Relaxed surfaces of Fe2CoAl (Immm)

Miller indices refer to the conventional cell with roughly a = 2.9 Å, b = 4.0 Å, c = 8.2 Å. A slab's termination, or an adsorbate's site, needn't be the most stable one. Unless it was free, the lattice is the bulk crystal's, which may come from another functional.

A (112) slab (6 Al, 6 Co and 12 Fe atoms, net moment 39.8 μB), relaxed in r2SCAN:
24
Lattice="4.7673 0 0 0.785 4.8815 0 0 0 24.4315" pbc="T T F"
Al 4.695 3.411 7.054
Fe 2.401 4.635 7.09
Co 4.335 0.968 7.203
Fe 2.204 2.159 7.228
Fe 0.769 1.612 9.111
Al 3.036 0.38 9.175
Co 3.429 2.83 9.154
Fe 1.313 4.036 9.195
Fe 4.642 3.497 11.142
Al 2.151 2.265 11.203
Co 2.539 4.703 11.192
Fe 4.42 1.027 11.255
Fe 2.975 0.492 13.176
Co 0.873 1.697 13.24
Al 1.262 4.135 13.229
Fe 3.538 2.904 13.289
Fe 2.1 2.364 15.236
Al 4.359 1.139 15.257
Co 4.751 3.571 15.277
Fe 2.644 4.789 15.321
Co 3.06 0.551 17.228
Fe 1.209 4.242 17.204
Fe 1.012 1.765 17.342
Al 3.485 2.989 17.377

A (001) slab (3 Al, 3 Co and 6 Fe atoms, net moment 20.1 μB), relaxed in r2SCAN with the first 4 atoms held:
12
Lattice="2.9121 0 0 0 3.9956 0 0 0 24.4314" pbc="T T F"
Co 1.456 0 11.146
Al 0 1.998 11.146
Fe 0 0 13.083
Fe 1.456 1.998 13.285
Al 1.456 0 7.096
Co 0 1.998 7.097
Fe 1.456 1.998 8.986
Fe 0 0 9.224
Al 1.456 0 15.219
Co 0 1.998 15.226
Fe 1.456 1.998 17.122
Fe 0 0 17.422

A (010) slab (6 Al, 6 Co and 12 Fe atoms, net moment 40.1 μB), relaxed in r2SCAN:
24
Lattice="2.9121 0 0 0 8.1524 0 0 0 24.129" pbc="T T F"
Co 1.456 0 7.091
Fe 0 1.898 7.086
Al 1.456 4.076 7.079
Fe 0 6.254 7.086
Al 0 0 9.08
Fe 1.456 2.135 9.054
Co 0 4.076 9.083
Fe 1.456 6.017 9.054
Co 1.456 0 11.058
Fe 0 1.942 11.069
Al 1.456 4.076 11.072
Fe 0 6.21 11.069
Al 0 0 13.057
Fe 1.456 2.134 13.06
Co 0 4.076 13.071
Fe 1.456 6.018 13.06
Co 1.456 0 15.046
Al 1.456 4.076 15.049
Fe 0 1.941 15.075
Fe 0 6.211 15.075
Al 0 0 17.05
Fe 1.456 2.178 17.043
Co 0 4.076 17.038
Fe 1.456 5.974 17.043

A (011) slab (3 Al, 3 Co and 6 Fe atoms, net moment 20.4 μB), relaxed in r2SCAN with the first 4 atoms held:
12
Lattice="2.9121 0 0 1.4561 4.5394 0 0 0 23.9622" pbc="T T F"
Fe 1.456 0.717 10.658
Co 1.456 3.517 11.51
Fe 2.912 1.777 12.363
Al 2.912 4.396 13.304
Fe 2.912 3.563 7.161
Co 1.456 1.747 7.864
Fe 2.912 0.034 8.781
Al 2.912 2.625 9.712
Fe 1.456 2.481 14.234
Co 2.912 0.694 15.127
Fe 2.912 3.522 15.948
Al 1.456 1.634 16.805
